Relaxed crystal structures

Ag2SnBr6 (P-31m), relaxed in r2SCAN+rVV10:
{"group": "P-31m", "cell": {"a": 6.923, "c": 6.327}, "sites": [["Ag", "2c", "1/3", "2/3", 0], ["Sn", "1a", 0, 0, 0], ["Br", "6k", 0.3089, 0, 0.2442]]}

RaBa2Br6 (P-62m), relaxed in r2SCAN+rVV10:
{"group": "P-62m", "cell": {"a": 8.522, "c": 4.919}, "sites": [["Ba", "2c", "1/3", "2/3", 0], ["Ra", "1b", 0, 0, 0.5], ["Br", "3f", 0.2606, 0, 0], ["Br", "3g", 0.5878, 0, 0.5]]}

RaBa2Br6 (I4/mmm), relaxed in r2SCAN+rVV10:
{"group": "I4/mmm", "cell": {"a": 5.459, "c": 23.196}, "sites": [["Ra", "2a", 0, 0, 0], ["Ba", "4e", 0, 0, 0.3321], ["Br", "4d", 0, 0.5, 0.25], ["Br", "8g", 0, 0.5, 0.0858]]}

Ra2CaBr6 (P21/c), relaxed in r2SCAN+rVV10:
{"group": "P2_1/n", "cell": {"a": 7.008, "b": 8.749, "c": 10.391, "beta": 92.34}, "sites": [["Ca", "2a", 0, 0, 0], ["Ra", "4e", 0.5481, 0.8924, 0.2604], ["Br", "4e", 0.0964, 0.0269, 0.2665], ["Br", "4e", 0.6588, 0.1658, 0.0508], ["Br", "4e", 0.1532, 0.2987, 0.947]]}

RaSr2Br6 (P-3m1), relaxed in r2SCAN+rVV10:
{"group": "P-3m1", "cell": {"a": 5.333, "c": 12.958}, "sites": [["Ra", "1a", 0, 0, 0], ["Sr", "2d", "1/3", "2/3", 0.3421], ["Br", "2c", 0, 0, 0.2651], ["Br", "2d", "1/3", "2/3", 0.0977], ["Br", "2d", "1/3", "2/3", 0.5828]]}

Ra2BaBr6 (I4/mmm), relaxed in r2SCAN+rVV10:
{"group": "I4/mmm", "cell": {"a": 5.502, "c": 23.379}, "sites": [["Ba", "2a", 0, 0, 0], ["Ra", "4e", 0, 0, 0.3345], ["Br", "4d", 0, 0.5, 0.25], ["Br", "8g", 0, 0.5, 0.081]]}

RaBa2Br6 (Immm), relaxed in r2SCAN+rVV10:
{"group": "Immm", "cell": {"a": 5.463, "b": 16.374, "c": 7.728}, "sites": [["Ra", "2a", 0, 0, 0], ["Ba", "4g", 0, 0.3326, 0], ["Br", "4j", 0.5, 0, 0.256], ["Br", "8l", 0, 0.1687, 0.2531]]}

Tl2HfBr6 (Fm-3m), relaxed in r2SCAN+rVV10:
{"group": "Fm-3m", "cell": {"a": 10.408}, "sites": [["Tl", "8c", 0.25, 0.25, 0.25], ["Hf", "4a", 0, 0, 0], ["Br", "24e", 0.2495, 0, 0]]}
